Relaxed surfaces of GaBiHf2Ti4O16 (P2)

Miller indices refer to the conventional cell with roughly a = 9.4 Å, b = 5.4 Å, c = 5.0 Å, beta = 93.9°. A slab's termination, or an adsorbate's site, needn't be the most stable one. Unless it was free, the lattice is the bulk crystal's, which may come from another functional.

A (100) slab (4 Bi, 4 Ga, 8 Hf, 64 O and 16 Ti atoms), relaxed in r2SCAN+rVV10:
96
Lattice="5.018 0 0 0 11.093 0 0 0 33.7548" pbc="T T F"
Bi 2.504 6.544 7.552
O 4.325 6.312 8.548
O 1.785 4.889 8.564
O 3.864 8.964 8.687
O 1.394 10.637 8.739
O 0.174 0.179 8.765
O 1.698 2.166 8.833
O 4.257 3.399 8.771
O 1.52 7.854 8.769
Ga 0.14 4.914 9.501
Ti 0.134 1.773 9.734
Ti 2.629 3.427 9.659
Ti 4.831 7.847 9.715
Ti 2.404 9.485 9.746
O 0.871 3.512 10.799
O 3.467 2.177 10.872
O 0.686 6.152 10.899
O 3.318 7.872 10.887
O 0.813 9.017 10.852
O 3.359 4.893 10.995
O 3.195 10.595 11.102
O 0.741 0.76 11.229
Hf 2.355 6.524 12.022
Hf 4.854 10.129 12.222
Hf 2.41 1.197 12.292
Hf 4.809 4.315 12.358
O 4.04 6.099 13.246
O 1.512 4.953 13.297
O 4.023 0.574 13.405
O 1.064 2.373 13.421
O 3.553 3.144 13.437
O 1.348 7.741 13.406
O 1.553 10.534 13.359
O 3.857 8.879 13.503
Ti 4.792 7.386 14.428
Ti 2.207 9.248 14.539
Ti 4.683 1.819 14.627
Ti 2.069 3.736 14.603
O 2.982 2.131 15.542
O 3.139 7.685 15.516
O 0.48 3.374 15.61
O 0.631 8.879 15.575
O 0.46 6.108 15.701
O 0.438 0.581 15.81
O 3.077 4.784 15.791
O 3.072 10.367 15.827
Bi 2.176 6.424 16.8
Ga 4.718 10.018 16.807
Ga 4.658 4.471 16.948
Bi 2.181 0.878 16.955
O 1.285 4.82 17.928
O 3.919 6.128 17.945
O 1.281 10.331 17.964
O 3.898 0.562 18.054
O 3.878 8.921 18.145
O 1.219 2.139 18.239
O 3.727 3.333 18.18
O 1.376 7.678 18.213
Ti 4.692 7.365 19.127
Ti 2.15 3.701 19.216
Ti 2.289 9.283 19.152
Ti 4.584 1.839 19.327
O 3.01 2.195 20.349
O 0.501 3.332 20.252
O 0.334 6.12 20.35
O 3.293 7.919 20.334
O 0.804 8.69 20.318
O 2.804 4.988 20.396
O 0.317 0.553 20.508
O 2.845 10.499 20.458
Hf 4.567 9.861 21.397
Hf 4.521 4.582 21.532
Hf 1.947 6.744 21.462
Hf 2.003 0.978 21.733
O 3.617 6.306 22.525
O 1.163 5.048 22.653
O 0.999 10.44 22.76
O 3.672 0.605 22.856
O 1.039 2.326 22.868
O 3.545 3.47 22.903
O 0.891 7.724 22.882
O 3.486 9.058 22.955
Ti 4.545 2.3 24.04
Ti 1.953 3.938 24.009
Ti 4.224 7.32 24.021
Ti 1.729 8.974 24.095
Ga 4.217 10.46 24.254
O 2.66 7.713 24.922
O 2.838 2.307 24.986
O 2.964 5.091 25.016
O 4.183 5.726 24.99
O 0.1 8.946 24.984
O 0.493 3.417 25.067
O 0.032 0.766 25.207
O 2.572 10.436 25.19
Bi 1.854 0.998 26.203

A (100) slab (2 Bi, 2 Ga, 4 Hf, 32 O and 8 Ti atoms), relaxed in r2SCAN+rVV10 with the first 28 atoms held:
48
Lattice="5.018 0 0 0 5.5465 0 0 0 33.595" pbc="T T F"
O 3.425 2.268 12.016
O 0.924 3.338 12.008
O 0.669 0.634 12.201
O 3.181 4.978 12.188
Hf 2.344 1.118 13.307
Hf 4.853 4.48 13.307
O 4.018 0.634 14.412
O 1.507 4.978 14.426
O 1.263 2.268 14.597
O 3.763 3.338 14.605
Ti 4.731 1.877 15.65
Ti 2.155 3.757 15.693
O 3.077 2.193 16.665
O 0.57 3.402 16.718
O 0.447 0.617 16.877
O 3.075 4.861 16.92
Bi 2.179 0.924 17.995
Ga 4.688 4.523 17.995
O 3.91 0.617 19.113
O 1.282 4.861 19.071
O 1.28 2.193 19.326
O 3.788 3.402 19.273
Ti 4.645 1.877 20.341
Ti 2.203 3.757 20.298
O 3.095 2.268 21.394
O 0.594 3.338 21.386
O 0.339 0.634 21.579
O 2.851 4.978 21.565
O 0.567 0.697 7.301
O 4.722 5.05 7.361
Bi 2.509 1.046 8.318
Ga 0.027 4.637 9.113
O 1.815 4.85 9.508
O 4.216 0.599 9.829
O 1.578 2.182 9.905
O 4.081 3.306 9.866
Ti 5.002 1.824 10.915
Ti 2.505 3.697 10.961
Hf 2.057 1.056 22.694
Hf 4.583 4.544 22.67
O 3.673 0.632 23.868
O 0.9 2.233 23.907
O 3.41 3.382 23.898
O 1.166 4.981 23.863
Ti 4.148 2.141 25.019
Ti 1.64 3.476 25.031
O 2.706 2.305 26.048
O 0.195 3.317 26.047

A (100) slab (6 Bi, 6 Ga, 12 Hf, 96 O and 24 Ti atoms), relaxed in r2SCAN+rVV10 with the first 52 atoms held:
144
Lattice="5.018 0 0 0 11.093 0 0 0 43.1322" pbc="T T F"
Bi 2.179 0.924 16.877
Ga 4.688 4.523 16.877
Bi 2.179 6.47 16.877
Ga 4.688 10.069 16.877
O 3.91 0.617 17.995
O 1.282 4.861 17.953
O 3.91 6.164 17.995
O 1.282 10.408 17.953
O 1.28 2.193 18.208
O 3.788 3.402 18.155
O 1.28 7.74 18.208
O 3.788 8.948 18.155
Ti 4.645 1.877 19.223
Ti 2.203 3.757 19.18
Ti 4.645 7.424 19.223
Ti 2.203 9.304 19.18
O 3.095 2.268 20.276
O 0.594 3.338 20.268
O 3.095 7.814 20.276
O 0.594 8.885 20.268
O 2.851 4.978 20.447
O 2.851 10.525 20.447
O 0.339 0.634 20.461
O 0.339 6.181 20.461
Hf 2.014 1.118 21.566
Hf 4.523 4.48 21.566
Hf 2.014 6.664 21.566
Hf 4.523 10.026 21.566
O 3.688 0.634 22.671
O 1.176 4.978 22.685
O 3.688 6.181 22.671
O 1.176 10.525 22.685
O 0.932 2.268 22.857
O 3.433 3.338 22.865
O 0.932 7.814 22.857
O 3.433 8.885 22.865
Ti 4.401 1.877 23.91
Ti 4.401 7.424 23.91
Ti 1.824 3.757 23.953
Ti 1.824 9.304 23.953
O 2.747 2.193 24.924
O 2.747 7.74 24.924
O 0.239 3.402 24.977
O 0.239 8.948 24.977
O 0.117 0.617 25.137
O 0.117 6.164 25.137
O 2.745 4.861 25.179
O 2.745 10.408 25.179
Bi 1.849 0.924 26.255
Ga 4.358 4.523 26.255
Bi 1.849 6.47 26.255
Ga 4.358 10.069 26.255
Bi 2.501 6.591 7.547
O 4.322 6.359 8.544
O 1.781 4.937 8.556
O 0.164 0.227 8.749
O 3.857 9.005 8.679
O 1.382 10.682 8.734
O 1.688 2.216 8.831
O 4.247 3.449 8.767
O 1.516 7.897 8.767
Ga 0.138 4.959 9.49
Ti 0.125 1.817 9.728
Ti 2.621 3.476 9.66
Ti 4.824 7.891 9.711
Ti 2.395 9.528 9.735
O 0.859 3.562 10.791
O 3.455 2.22 10.864
O 0.677 6.196 10.903
O 3.317 7.923 10.885
O 0.81 9.056 10.85
O 3.341 4.952 10.994
O 3.191 10.626 11.094
O 0.725 0.79 11.216
Hf 2.349 6.59 12.033
Hf 4.842 10.147 12.233
Hf 2.4 1.212 12.263
Hf 4.81 4.403 12.341
O 1.516 5.011 13.293
O 4.033 6.162 13.254
O 4.02 0.622 13.385
O 1.106 2.407 13.41
O 3.594 3.225 13.439
O 1.321 7.788 13.421
O 1.543 10.564 13.354
O 3.832 8.912 13.512
Ti 4.77 7.436 14.474
Ti 4.707 1.872 14.582
Ti 2.1 3.799 14.586
Ti 2.179 9.274 14.551
O 3.014 2.198 15.525
O 3.108 7.713 15.533
O 0.516 3.413 15.592
O 0.599 8.938 15.591
O 0.464 6.149 15.74
O 0.434 0.632 15.776
O 3.071 4.846 15.799
O 3.075 10.404 15.813
O 0.952 4.857 27.319
O 0.956 10.393 27.334
O 3.563 0.603 27.393
O 3.594 6.178 27.356
O 3.429 3.391 27.541
O 3.512 8.959 27.54
O 0.92 2.167 27.599
O 1.013 7.745 27.607
Ti 4.338 7.418 28.55
Ti 1.928 9.346 28.546
Ti 1.849 3.728 28.581
Ti 4.275 1.889 28.659
O 0.195 3.365 29.62
O 2.707 2.242 29.711
O 0.007 6.169 29.747
O 2.922 7.954 29.722
O 0.433 8.771 29.693
O 2.485 5.018 29.778
O 2.512 10.557 29.839
O 5.013 0.616 29.878
Hf 4.235 9.949 30.791
Hf 4.203 4.6 30.899
Hf 1.627 6.758 30.869
Hf 1.679 1.043 31.099
O 3.302 6.337 31.916
O 0.836 5.08 32.038
O 0.686 10.499 32.138
O 3.35 0.649 32.229
O 0.71 2.376 32.247
O 3.218 3.509 32.282
O 0.572 7.766 32.269
O 3.168 9.108 32.341
Ti 4.222 2.345 33.422
Ti 1.632 3.981 33.397
Ti 3.903 7.363 33.404
Ti 1.407 9.023 33.472
Ga 3.889 10.506 33.642
O 2.339 7.763 34.301
O 2.512 2.351 34.365
O 2.645 5.136 34.398
O 3.863 5.774 34.384
O 4.799 8.995 34.365
O 0.17 3.459 34.453
O 4.724 0.812 34.588
O 2.246 10.483 34.576
Bi 1.526 1.045 35.586
